Relaxed structures: Bi(0001) on Sn-ended CaSnO3(010) (orthorhombic perovskite structure)

The metal film is strained to fit the substrate, and the learned potential PET-MAD placed it. DFT then relaxed the substrate's upper half and the film's two nearest planes, with the rest of the film rigid.

The substrate's slab alone (32 Ca, 96 O and 32 Sn atoms), relaxed in r2SCAN+rVV10:
160
Lattice="0 11.3406 0 -10.9951 -5.6703 0 0 0 37.5879" pbc="T T F"
O -7.772 -3.065 5.5
O -5.977 -0.229 5.5
O -0.48 -0.229 5.5
O -7.772 2.606 5.5
O -2.274 2.606 5.5
O -5.977 5.441 5.5
O -0.48 5.441 5.5
O -2.274 8.276 5.5
Ca -5.625 -2.476 5.681
Ca -8.124 0.36 5.681
Ca -2.626 0.36 5.681
Ca -5.625 3.195 5.681
Ca -0.128 3.195 5.681
Ca -8.124 6.03 5.681
Ca -2.626 6.03 5.681
Ca -0.128 8.865 5.681
O -9.965 -3.917 7.066
O -9.282 -1.082 7.065
O -3.784 -1.082 7.065
O -9.965 1.754 7.066
O -4.467 1.754 7.066
O -9.282 4.588 7.065
O -3.784 4.588 7.065
O -4.467 7.424 7.066
Sn -10.981 -5.655 7.451
Sn -8.265 -2.82 7.451
Sn -10.981 0.015 7.451
Sn -5.483 0.015 7.451
Sn -8.265 2.85 7.451
Sn -2.768 2.85 7.451
Sn -5.483 5.686 7.451
Sn -2.768 8.521 7.451
O -6.549 -1.726 7.883
O -7.2 1.109 7.883
O -1.702 1.109 7.883
O -6.549 3.944 7.883
O -1.052 3.944 7.883
O -7.2 6.779 7.883
O -1.702 6.779 7.883
O -1.052 9.615 7.883
O -8.814 -2.613 9.436
Ca -8.173 -0.31 9.44
Ca -2.675 -0.31 9.44
O -10.43 0.222 9.436
O -4.932 0.222 9.436
Ca -5.574 2.525 9.439
Ca -0.076 2.525 9.439
O -8.814 3.057 9.436
O -3.317 3.057 9.436
Ca -8.173 5.36 9.44
Ca -2.675 5.36 9.44
O -10.43 5.892 9.436
O -4.932 5.892 9.436
Ca -5.574 8.195 9.439
Ca -0.076 8.195 9.439
O -3.317 8.728 9.436
O -6.579 -1.7 10.986
O -7.166 1.135 10.986
O -1.669 1.135 10.986
O -6.579 3.97 10.986
O -1.081 3.97 10.986
O -7.166 6.805 10.986
O -1.669 6.805 10.986
O -1.081 9.64 10.986
Sn -8.248 -2.836 11.4
Sn -5.497 0 11.4
Sn 0.001 -0.001 11.4
Sn -8.248 2.834 11.4
Sn -2.751 2.835 11.4
Sn -5.497 5.67 11.4
Sn 0.001 5.67 11.4
Sn -2.751 8.505 11.4
O -9.912 -3.973 11.836
O -9.33 -1.138 11.836
O -3.833 -1.138 11.836
O -9.912 1.697 11.836
O -4.414 1.697 11.836
O -9.33 4.532 11.836
O -3.833 4.532 11.836
O -4.414 7.367 11.836
O -7.665 -3.052 13.373
Ca -10.909 -2.525 13.372
Ca -5.412 -2.525 13.372
O -6.081 -0.217 13.373
O -0.583 -0.217 13.373
Ca -8.333 0.31 13.372
Ca -2.836 0.31 13.372
O -7.665 2.618 13.373
O -2.167 2.618 13.373
Ca -10.909 3.145 13.372
Ca -5.412 3.145 13.372
O -6.081 5.453 13.373
O -0.583 5.453 13.373
Ca -8.333 5.98 13.372
Ca -2.836 5.98 13.372
O -2.167 8.288 13.373
O -9.895 -3.984 14.891
O -9.348 -1.148 14.891
O -3.851 -1.148 14.891
O -9.895 1.687 14.891
O -4.397 1.687 14.891
O -9.348 4.522 14.891
O -3.851 4.522 14.891
O -4.397 7.357 14.891
Sn -8.246 -2.824 15.334
Sn -5.5 0.011 15.334
Sn -0.002 0.011 15.334
Sn -8.246 2.846 15.334
Sn -2.748 2.846 15.334
Sn -5.5 5.681 15.334
Sn -0.002 5.681 15.334
Sn -2.748 8.516 15.334
O -6.598 -1.672 15.811
O -7.148 1.164 15.811
O -1.651 1.163 15.811
O -6.598 3.999 15.811
O -1.1 3.999 15.811
O -7.148 6.834 15.811
O -1.651 6.834 15.811
O -1.1 9.669 15.811
O -8.832 -2.617 17.295
O -10.412 0.218 17.295
O -4.915 0.219 17.295
O -8.832 3.054 17.295
O -3.334 3.054 17.295
O -10.412 5.889 17.295
O -4.915 5.889 17.295
O -3.334 8.724 17.295
Ca -8.133 -0.284 17.386
Ca -2.636 -0.284 17.386
Ca -5.613 2.552 17.386
Ca -0.115 2.552 17.386
Ca -8.133 5.387 17.386
Ca -2.636 5.387 17.386
Ca -5.613 8.222 17.386
Ca -0.115 8.222 17.386
O -6.672 -1.602 18.922
O -7.074 1.233 18.922
O -1.577 1.233 18.922
O -6.672 4.069 18.922
O -1.175 4.069 18.922
O -7.074 6.904 18.922
O -1.577 6.904 18.922
O -1.175 9.739 18.922
Sn -8.344 -2.86 19.245
Sn -10.9 -0.025 19.245
Sn -5.402 -0.025 19.245
Sn -8.344 2.81 19.245
Sn -2.847 2.81 19.245
Sn -10.9 5.646 19.245
Sn -5.402 5.646 19.245
Sn -2.847 8.481 19.245
O -9.978 -3.941 19.671
O -9.266 -1.106 19.671
O -3.769 -1.106 19.671
O -9.978 1.73 19.671
O -4.481 1.73 19.671
O -9.266 4.565 19.671
O -3.769 4.565 19.671
O -4.481 7.4 19.671

The strained film alone (42 Bi atoms), relaxed in r2SCAN+rVV10:
42
Lattice="0 11.3406 0 -10.9951 -5.6703 0 0 0 37.5879" pbc="T T F"
Bi -5.677 -2.469 21.805
Bi -10.389 -1.659 21.805
Bi -2.535 0.771 21.805
Bi -7.247 1.581 21.805
Bi -4.106 4.821 21.805
Bi -8.818 5.631 21.805
Bi -0.965 8.061 21.805
Bi -8.265 -3.203 23.406
Bi -5.124 0.037 23.406
Bi -9.836 0.847 23.406
Bi -1.982 3.277 23.406
Bi -6.694 4.087 23.406
Bi -3.553 7.328 23.406
Bi -0.411 10.568 23.406
Bi -10.666 -3.812 25.92
Bi -2.812 -1.382 25.92
Bi -7.524 -0.572 25.92
Bi -4.383 2.669 25.92
Bi -9.095 3.479 25.92
Bi -1.241 5.909 25.92
Bi -5.953 6.719 25.92
Bi -5.43 -2.192 27.533
Bi -10.142 -1.382 27.533
Bi -2.288 1.048 27.533
Bi -7.001 1.858 27.533
Bi -3.859 5.099 27.533
Bi -8.571 5.909 27.533
Bi -0.718 8.339 27.533
Bi -8.048 -3.002 29.931
Bi -4.906 0.238 29.931
Bi -9.618 1.048 29.931
Bi -1.765 3.478 29.931
Bi -6.477 4.289 29.931
Bi -3.336 7.529 29.931
Bi -0.194 10.769 29.931
Bi -10.666 -3.812 31.544
Bi -2.812 -1.382 31.544
Bi -7.524 -0.572 31.544
Bi -4.383 2.669 31.544
Bi -9.095 3.479 31.544
Bi -1.241 5.909 31.544
Bi -5.953 6.719 31.544
